Relaxed structures: Fm-3m Ag(110) on Pm-3m FeNi3(110)

3 cells of Ag(110) on 2 of FeNi3(110), with [1-1-2] along [1-10]; the film is strained by −0.9% and −0.9% in the plane and +1.0% along its normal. The learned potential PET-MAD placed the film on the substrate, for up to three pairs of terminations. DFT then relaxed up to 6 Å on each side of the interface, with the rest of the substrate held and the rest of the film rigid, and the same atoms of each slab alone.

The interface (Ag24Fe10Ni30), relaxed in r2SCAN+rVV10:
64
Lattice="0 4.9563 0 -7.0092 0 0 0 0 38.4" pbc="T T F"
Ni -5.257 1.239 7.657
Ni -1.752 1.239 7.657
Ni -5.257 3.717 7.657
Ni -1.752 3.717 7.657
Fe -3.505 0 8.896
Fe 0 0 8.896
Ni -3.505 2.478 8.896
Ni 0 2.478 8.896
Ni -5.257 1.239 10.135
Ni -1.752 1.239 10.135
Ni -5.257 3.717 10.135
Ni -1.752 3.717 10.135
Ni -3.505 0 11.374
Ni 0 0 11.374
Fe -3.505 2.478 11.374
Fe 0 2.478 11.374
Ni -5.257 1.239 12.613
Ni -1.752 1.239 12.613
Ni -5.257 3.717 12.613
Ni -1.752 3.717 12.613
Fe -3.504 0.001 13.848
Fe 0 0.001 13.854
Ni -3.504 2.479 13.857
Ni 0 2.478 13.852
Ni -5.255 1.238 15.09
Ni -1.753 1.238 15.095
Ni -5.258 3.719 15.089
Ni -1.75 3.721 15.088
Ni -3.501 0.004 16.32
Fe -0.009 2.472 16.336
Ni -0.003 4.955 16.335
Fe -3.495 2.484 16.354
Ni -5.25 1.234 17.576
Ni -1.753 1.228 17.61
Ni -5.261 3.715 17.564
Ni -1.745 3.728 17.586
Ni -6.982 2.49 18.722
Fe -3.557 4.908 18.724
Fe -6.969 0.033 18.778
Ni -3.501 2.474 18.759
Ag -1.658 3.527 20.29
Ag -5.282 1.55 20.383
Ag -2.733 1.009 20.926
Ag -6.158 4.031 21.244
Ag -0.434 1.499 22.076
Ag -3.589 3.471 22.122
Ag -1.058 4.084 23.403
Ag -3.336 0.923 23.584
Ag -5.621 2.575 23.669
Ag -5.706 0.064 24.95
Ag -1.006 1.676 24.959
Ag -3.314 3.393 25.016
Ag -3.345 0.882 26.451
Ag -5.681 2.534 26.451
Ag -1.008 4.186 26.451
Ag -5.68 0.054 27.891
Ag -1.007 1.706 27.891
Ag -3.344 3.358 27.891
Ag -3.344 0.878 29.391
Ag -5.681 2.531 29.391
Ag -1.008 4.183 29.391
Ag -5.683 0.051 30.738
Ag -1.01 1.703 30.738
Ag -3.347 3.355 30.738

The strained slab of Fm-3m Ag(110) alone (Ag24), relaxed in r2SCAN+rVV10:
24
Lattice="0 4.9563 0 -7.0092 0 0 0 0 23.04" pbc="T T F"
Ag -3.348 0.884 6.502
Ag -5.684 2.536 6.502
Ag -1.011 4.188 6.502
Ag -5.682 0.058 7.852
Ag -1.01 1.71 7.852
Ag -3.346 3.362 7.852
Ag -3.346 0.884 9.354
Ag -5.682 2.537 9.354
Ag -1.009 4.189 9.354
Ag -5.682 0.059 10.793
Ag -1.009 1.711 10.793
Ag -3.346 3.363 10.793
Ag -3.346 0.885 12.251
Ag -5.682 2.537 12.251
Ag -1.01 4.189 12.251
Ag -5.681 0.056 13.691
Ag -1.009 1.708 13.691
Ag -3.345 3.361 13.691
Ag -3.346 0.881 15.191
Ag -5.682 2.533 15.191
Ag -1.009 4.186 15.191
Ag -5.684 0.054 16.538
Ag -1.012 1.706 16.538
Ag -3.348 3.358 16.538

The interface (Ag24Fe10Ni30), relaxed in r2SCAN+rVV10:
64
Lattice="0 4.9563 0 -7.0092 0 0 0 0 38.4" pbc="T T F"
Ni -3.505 0 7.618
Ni 0 0 7.618
Fe -3.505 2.478 7.618
Fe 0 2.478 7.618
Ni -5.257 1.239 8.857
Ni -1.752 1.239 8.857
Ni -5.257 3.717 8.857
Ni -1.752 3.717 8.857
Fe -3.505 0 10.096
Fe 0 0 10.096
Ni -3.505 2.478 10.096
Ni 0 2.478 10.096
Ni -5.257 1.239 11.335
Ni -1.752 1.239 11.335
Ni -5.257 3.717 11.335
Ni -1.752 3.717 11.335
Ni -3.505 0 12.574
Ni 0 0 12.574
Fe -3.505 2.478 12.574
Fe 0 2.478 12.574
Ni -5.256 1.237 13.813
Ni -1.752 1.236 13.815
Ni -5.259 3.72 13.809
Ni -1.75 3.72 13.812
Ni -0.001 2.478 15.045
Fe -7.007 0.006 15.078
Ni -3.503 2.481 15.051
Fe -3.506 4.954 15.067
Ni -5.248 1.246 16.284
Ni -1.762 1.239 16.286
Ni -5.265 3.716 16.268
Ni -1.741 3.72 16.277
Ni -3.516 4.933 17.523
Ni -7.002 0.029 17.558
Fe -3.487 2.496 17.588
Fe -0.015 2.466 17.56
Ni -5.187 1.239 18.72
Ni -1.865 1.202 18.731
Ni -5.278 3.694 18.676
Ni -1.705 3.764 18.715
Ag -0.133 2.24 20.215
Ag -3.405 2.965 20.429
Ag -5.681 4.865 20.876
Ag -3.217 0.658 21.96
Ag -1.014 4.031 22.034
Ag -5.469 2.386 22.282
Ag -0.894 1.528 23.459
Ag -3.186 3.19 23.553
Ag -5.562 4.852 23.648
Ag -3.194 0.721 24.982
Ag -0.886 4.011 24.992
Ag -5.558 2.363 25.074
Ag -0.877 1.538 26.474
Ag -3.213 3.191 26.474
Ag -5.549 4.843 26.474
Ag -3.212 0.71 27.914
Ag -5.548 2.362 27.914
Ag -0.876 4.014 27.914
Ag -0.876 1.535 29.414
Ag -3.213 3.187 29.414
Ag -5.549 4.839 29.414
Ag -3.215 0.708 30.761
Ag -5.551 2.36 30.761
Ag -0.879 4.012 30.761
